Relaxed structures from a DFT study of 3-hexyne adsorbed on Mo(110), with half a layer of O in threefold hollows (2×1)

They can include metastable forms and reference structures, such as a clean host or a free molecule. Learned potentials proposed many of the starting structures, and made any amorphous part.

A slab (C6H10Mo64O8), relaxed in r2SCAN+rVV10 with the first 32 atoms held:
88
Lattice="10.8912 0 0 -3.6304 10.2683 0 0 0 32" pbc="T T F"
Mo 0.908 1.284 5
Mo 3.63 1.284 5
Mo 6.353 1.284 5
Mo 9.076 1.284 5
Mo 0 3.851 5
Mo 2.723 3.851 5
Mo 5.446 3.851 5
Mo 8.168 3.851 5
Mo -0.908 6.418 5
Mo 1.815 6.418 5
Mo 4.538 6.418 5
Mo 7.261 6.418 5
Mo -1.815 8.985 5
Mo 0.908 8.985 5
Mo 3.63 8.985 5
Mo 6.353 8.985 5
Mo 0 0 7.223
Mo 2.723 0 7.223
Mo 5.446 0 7.223
Mo 8.168 0 7.223
Mo -0.908 2.567 7.223
Mo 1.815 2.567 7.223
Mo 4.538 2.567 7.223
Mo 7.261 2.567 7.223
Mo -1.815 5.134 7.223
Mo 0.908 5.134 7.223
Mo 3.63 5.134 7.223
Mo 6.353 5.134 7.223
Mo -2.723 7.701 7.223
Mo 0 7.701 7.223
Mo 2.723 7.701 7.223
Mo 5.446 7.701 7.223
Mo 0.904 1.262 9.428
Mo 9.056 1.283 9.434
Mo 2.713 3.865 9.435
Mo 8.157 3.864 9.44
Mo 7.251 6.431 9.438
Mo 0.879 9.006 9.427
Mo 6.333 9 9.426
Mo 3.6 1.31 9.452
Mo 6.331 1.295 9.469
Mo -0.018 3.859 9.466
Mo 5.431 3.864 9.502
Mo -0.933 6.442 9.462
Mo 1.802 6.436 9.451
Mo 4.543 6.443 9.484
Mo -1.821 8.997 9.487
Mo 3.622 8.993 9.488
Mo 9.929 2.565 11.549
Mo 5.339 0.108 11.61
Mo 10.801 0.109 11.618
Mo 0.923 5.125 11.623
Mo 8.063 7.738 11.632
Mo 2.615 7.818 11.639
Mo 7.28 2.55 11.709
Mo 1.783 2.595 11.679
Mo 4.444 2.69 11.721
Mo 3.5 5.191 11.719
Mo 6.311 5.16 11.658
Mo 8.996 5.188 11.692
Mo 0.01 7.696 11.686
Mo 5.443 7.666 11.693
Mo 4.548 10.227 11.695
Mo -0.903 10.264 11.699
O 1.285 0.945 12.841
O 6.764 0.894 12.821
O 5.955 3.535 12.827
O 8.748 3.499 12.839
O -0.438 6.071 12.818
O -1.447 8.617 12.799
O 4.018 8.611 12.83
O 4.978 6.082 12.871
C 3.136 3.449 13.274
C 1.995 4.283 13.323
H 4.434 1.977 14.168
C 3.73 2.76 14.493
H 1.431 6.837 14.47
H 0.309 4.674 14.603
C 1.398 4.678 14.665
H 2.917 2.208 14.982
H 5.187 4.293 14.965
C 1.868 6.065 15.107
H 2.954 6.161 15.051
H 1.677 3.932 15.415
C 4.459 3.67 15.48
H 3.766 4.318 16.013
H 1.554 6.266 16.133
H 4.988 3.062 16.215

A slab (C6H10Mo64O8), relaxed in r2SCAN+rVV10 with the first 32 atoms held:
88
Lattice="10.8912 0 0 -3.6304 10.2683 0 0 0 32" pbc="T T F"
Mo 0.908 1.284 5
Mo 3.63 1.284 5
Mo 6.353 1.284 5
Mo 9.076 1.284 5
Mo 0 3.851 5
Mo 2.723 3.851 5
Mo 5.446 3.851 5
Mo 8.168 3.851 5
Mo -0.908 6.418 5
Mo 1.815 6.418 5
Mo 4.538 6.418 5
Mo 7.261 6.418 5
Mo -1.815 8.985 5
Mo 0.908 8.985 5
Mo 3.63 8.985 5
Mo 6.353 8.985 5
Mo 0 0 7.223
Mo 2.723 0 7.223
Mo 5.446 0 7.223
Mo 8.168 0 7.223
Mo -0.908 2.567 7.223
Mo 1.815 2.567 7.223
Mo 4.538 2.567 7.223
Mo 7.261 2.567 7.223
Mo -1.815 5.134 7.223
Mo 0.908 5.134 7.223
Mo 3.63 5.134 7.223
Mo 6.353 5.134 7.223
Mo -2.723 7.701 7.223
Mo 0 7.701 7.223
Mo 2.723 7.701 7.223
Mo 5.446 7.701 7.223
Mo 3.631 1.283 9.402
Mo 2.718 3.865 9.407
Mo 1.815 6.418 9.408
Mo 7.261 6.416 9.435
Mo 0.91 8.97 9.408
Mo 0.911 1.29 9.494
Mo 6.346 1.275 9.489
Mo 9.076 1.284 9.455
Mo 8.168 3.848 9.452
Mo 0.027 3.863 9.471
Mo 5.432 3.851 9.476
Mo -0.897 6.41 9.489
Mo 4.529 6.425 9.487
Mo -1.801 8.982 9.476
Mo 3.601 8.973 9.469
Mo 6.352 8.989 9.455
Mo 4.464 2.65 11.64
Mo 6.423 5.092 11.645
Mo 9.004 5.165 11.648
Mo 5.517 7.663 11.64
Mo 8.098 7.74 11.641
Mo -0.839 10.186 11.639
Mo 10.827 0.032 11.725
Mo 5.391 0.066 11.653
Mo 1.869 2.503 11.651
Mo 7.321 2.531 11.715
Mo 9.914 2.586 11.706
Mo 0.957 5.044 11.661
Mo 3.563 5.214 11.672
Mo 0.066 7.622 11.673
Mo 2.672 7.794 11.662
Mo 4.595 10.254 11.704
O 1.491 0.876 12.803
O 5.767 1.7 12.806
O 0.521 3.451 12.845
O 5.001 4.274 12.798
O -0.469 5.998 12.8
O 4.099 6.841 12.799
O -1.37 8.559 12.798
O 3.114 9.387 12.845
C 9.604 0.838 13.303
C 8.525 1.739 13.339
H 7.248 9.648 14.241
H 8.056 4.378 14.406
C 10.202 0.193 14.545
H 6.876 2.247 14.627
C 7.965 2.222 14.671
H 0.81 1.708 14.933
H 9.575 3.678 14.96
C 8.49 3.608 15.053
H 5.749 9.956 15.069
H 8.225 1.496 15.447
C 0.076 1.123 15.484
H -0.59 1.81 16.004
H 8.21 3.848 16.08
H 0.602 0.53 16.234

A slab (Mo64O8), relaxed in r2SCAN+rVV10 with the first 32 atoms held:
72
Lattice="10.8912 0 0 -3.6304 10.2683 0 0 0 25" pbc="T T F"
Mo 0.908 1.284 5
Mo 3.63 1.284 5
Mo 6.353 1.284 5
Mo 9.076 1.284 5
Mo 0 3.851 5
Mo 2.723 3.851 5
Mo 5.446 3.851 5
Mo 8.168 3.851 5
Mo -0.908 6.418 5
Mo 1.815 6.418 5
Mo 4.538 6.418 5
Mo 7.261 6.418 5
Mo -1.815 8.985 5
Mo 0.908 8.985 5
Mo 3.63 8.985 5
Mo 6.353 8.985 5
Mo 0 0 7.223
Mo 2.723 0 7.223
Mo 5.446 0 7.223
Mo 8.168 0 7.223
Mo -0.908 2.567 7.223
Mo 1.815 2.567 7.223
Mo 4.538 2.567 7.223
Mo 7.261 2.567 7.223
Mo -1.815 5.134 7.223
Mo 0.908 5.134 7.223
Mo 3.63 5.134 7.223
Mo 6.353 5.134 7.223
Mo -2.723 7.701 7.223
Mo 0 7.701 7.223
Mo 2.723 7.701 7.223
Mo 5.446 7.701 7.223
Mo 3.607 1.306 9.435
Mo 9.057 1.287 9.443
Mo 2.711 3.866 9.409
Mo 7.251 6.425 9.443
Mo 0.877 9.004 9.433
Mo 6.337 8.997 9.434
Mo 0.917 1.281 9.457
Mo 6.335 1.292 9.471
Mo -0.018 3.865 9.479
Mo 5.438 3.856 9.483
Mo 8.156 3.862 9.453
Mo -0.933 6.444 9.467
Mo 1.793 6.43 9.453
Mo 4.531 6.431 9.485
Mo -1.822 8.995 9.489
Mo 3.617 8.991 9.485
Mo 5.332 0.096 11.619
Mo 10.79 0.085 11.638
Mo 9.941 2.564 11.567
Mo 4.43 2.684 11.621
Mo 0.928 5.11 11.59
Mo 3.511 5.208 11.647
Mo 8.063 7.738 11.636
Mo 2.617 7.825 11.64
Mo 1.804 2.588 11.662
Mo 7.275 2.556 11.731
Mo 6.31 5.155 11.662
Mo 8.992 5.171 11.71
Mo 0.009 7.699 11.69
Mo 5.453 7.687 11.699
Mo 4.541 10.237 11.694
Mo -0.891 10.261 11.705
O 6.751 0.904 12.815
O 1.262 1.023 12.81
O 5.835 3.513 12.807
O 8.733 3.49 12.848
O -0.39 6.037 12.805
O 4.909 6.074 12.821
O -1.443 8.626 12.806
O 4.028 8.624 12.831

The free adsorbate (C6H10), relaxed in r2SCAN+rVV10:
16
C6H10
C -1.544 2.242 0.083
C -2.004 0.807 -0.192
C -0.898 -0.134 -0.253
C 0.037 -0.893 -0.302
C 1.183 -1.787 -0.336
C 2.379 -1.247 0.454
H -2.4 2.917 0.123
H -0.869 2.585 -0.701
H -1.013 2.3 1.033
H -2.56 0.773 -1.135
H -2.707 0.491 0.585
H 0.891 -2.764 0.061
H 1.477 -1.959 -1.377
H 2.702 -0.287 0.052
H 3.216 -1.943 0.404
H 2.112 -1.1 1.5

A slab (C6H10Mo64O8), relaxed in rev-vdW-DF2 with the first 32 atoms held:
88
Lattice="10.9054 0 0 -3.6351 10.2817 0 0 0 32.0416" pbc="T T F"
Mo 0.909 1.286 5.007
Mo 3.635 1.286 5.007
Mo 6.361 1.286 5.007
Mo 9.088 1.286 5.007
Mo 0 3.856 5.007
Mo 2.727 3.856 5.007
Mo 5.453 3.856 5.007
Mo 8.179 3.856 5.007
Mo -0.909 6.426 5.007
Mo 1.817 6.426 5.007
Mo 4.544 6.426 5.007
Mo 7.27 6.426 5.007
Mo -1.817 8.997 5.007
Mo 0.909 8.997 5.007
Mo 3.635 8.997 5.007
Mo 6.361 8.997 5.007
Mo 0 0 7.232
Mo 2.727 0 7.232
Mo 5.453 0 7.232
Mo 8.179 0 7.232
Mo -0.909 2.57 7.232
Mo 1.817 2.57 7.232
Mo 4.544 2.57 7.232
Mo 7.27 2.57 7.232
Mo -1.817 5.141 7.232
Mo 0.909 5.141 7.232
Mo 3.635 5.141 7.232
Mo 6.361 5.141 7.232
Mo -2.727 7.711 7.232
Mo 0 7.711 7.232
Mo 2.727 7.711 7.232
Mo 5.453 7.711 7.232
Mo 0.904 1.264 9.44
Mo 9.065 1.286 9.443
Mo 2.715 3.872 9.447
Mo 7.259 6.441 9.45
Mo 0.878 9.02 9.438
Mo 6.339 9.014 9.438
Mo 3.602 1.313 9.463
Mo 6.338 1.297 9.48
Mo -0.018 3.866 9.474
Mo 5.436 3.869 9.513
Mo 8.166 3.871 9.451
Mo 1.805 6.445 9.464
Mo -0.936 6.452 9.473
Mo 4.549 6.451 9.496
Mo -1.825 9.009 9.501
Mo 3.624 9.005 9.5
Mo 5.344 0.117 11.626
Mo 10.812 0.115 11.633
Mo 9.941 2.573 11.561
Mo 0.912 5.138 11.629
Mo 8.068 7.758 11.647
Mo 2.724 0.002 11.71
Mo 1.777 2.606 11.696
Mo 7.283 2.561 11.72
Mo 4.448 2.697 11.732
Mo 3.499 5.205 11.742
Mo 6.313 5.17 11.671
Mo 8.998 5.196 11.707
Mo 0.002 7.708 11.696
Mo 5.439 7.682 11.704
Mo 2.613 7.836 11.652
Mo 4.547 10.247 11.707
O 6.778 0.899 12.847
O 5.958 3.541 12.849
O -0.443 6.078 12.838
O -1.443 8.631 12.822
O 1.296 0.946 12.866
O 8.761 3.502 12.863
O 4.986 6.093 12.896
O 4.027 8.626 12.855
C 3.135 3.454 13.292
C 1.99 4.291 13.338
H 4.417 1.952 14.182
C 3.721 2.753 14.513
H 1.428 6.851 14.498
H 0.284 4.675 14.61
C 1.381 4.679 14.681
H 2.893 2.206 15.001
H 5.226 4.251 15.003
C 1.846 6.065 15.146
H 2.942 6.159 15.123
H 1.653 3.919 15.433
C 4.467 3.643 15.511
H 3.784 4.316 16.044
H 1.5 6.261 16.172
H 4.974 3.014 16.256

A slab (C6H10Mo64O8), relaxed in vdW-DF2 with the first 32 atoms held:
88
Lattice="11.1831 0 0 -3.7277 10.5435 0 0 0 32.8576" pbc="T T F"
Mo 0.932 1.318 5.134
Mo 3.727 1.318 5.134
Mo 6.523 1.318 5.134
Mo 9.319 1.318 5.134
Mo 0 3.954 5.134
Mo 2.796 3.954 5.134
Mo 5.592 3.954 5.134
Mo 8.387 3.954 5.134
Mo -0.932 6.59 5.134
Mo 1.864 6.59 5.134
Mo 4.66 6.59 5.134
Mo 7.456 6.59 5.134
Mo -1.864 9.226 5.134
Mo 0.932 9.226 5.134
Mo 3.727 9.226 5.134
Mo 6.523 9.226 5.134
Mo 0 0 7.417
Mo 2.796 0 7.417
Mo 5.592 0 7.417
Mo 8.387 0 7.417
Mo -0.932 2.636 7.417
Mo 1.864 2.636 7.417
Mo 4.66 2.636 7.417
Mo 7.456 2.636 7.417
Mo -1.864 5.272 7.417
Mo 0.932 5.272 7.417
Mo 3.727 5.272 7.417
Mo 6.523 5.272 7.417
Mo -2.796 7.907 7.417
Mo 0 7.907 7.417
Mo 2.796 7.907 7.417
Mo 5.592 7.907 7.417
Mo 0.931 1.294 9.681
Mo 3.692 1.347 9.704
Mo 6.497 1.333 9.727
Mo 9.295 1.317 9.681
Mo -0.014 3.964 9.723
Mo 2.784 3.97 9.688
Mo 8.373 3.97 9.693
Mo -0.954 6.612 9.718
Mo 1.85 6.609 9.707
Mo 4.667 6.617 9.741
Mo 7.443 6.605 9.688
Mo -1.869 9.236 9.744
Mo 0.901 9.248 9.678
Mo 3.72 9.236 9.743
Mo 6.504 9.245 9.683
Mo 5.576 3.968 9.759
Mo 10.195 2.622 11.841
Mo 5.461 0.122 11.922
Mo 11.075 0.135 11.936
Mo 0.97 5.245 11.94
Mo 8.272 7.935 11.95
Mo 2.672 8.037 11.945
Mo 7.472 2.615 12.022
Mo 1.83 2.662 11.999
Mo 4.542 2.772 12.033
Mo 3.58 5.337 12.034
Mo 6.486 5.295 11.97
Mo 9.203 5.343 11.998
Mo 0.028 7.893 11.996
Mo 5.602 7.87 12.008
Mo -0.912 10.53 12.012
Mo 4.679 10.499 12.008
O 6.944 0.913 13.141
O -0.437 6.213 13.13
O -1.486 8.833 13.119
O 1.338 0.953 13.17
O 6.103 3.619 13.154
O 9.006 3.587 13.155
O 5.116 6.245 13.199
O 4.127 8.835 13.152
C 3.2 3.54 13.674
C 2.063 4.371 13.714
H 4.483 2.057 14.616
C 3.797 2.856 14.922
H 0.317 4.728 14.948
H 1.395 6.937 14.933
C 1.402 4.75 15.054
H 2.976 2.343 15.438
H 5.321 4.359 15.374
C 1.819 6.154 15.564
H 2.903 6.276 15.578
H 1.661 3.999 15.806
C 4.561 3.782 15.899
H 3.891 4.471 16.41
H 1.441 6.304 16.578
H 5.058 3.17 16.655
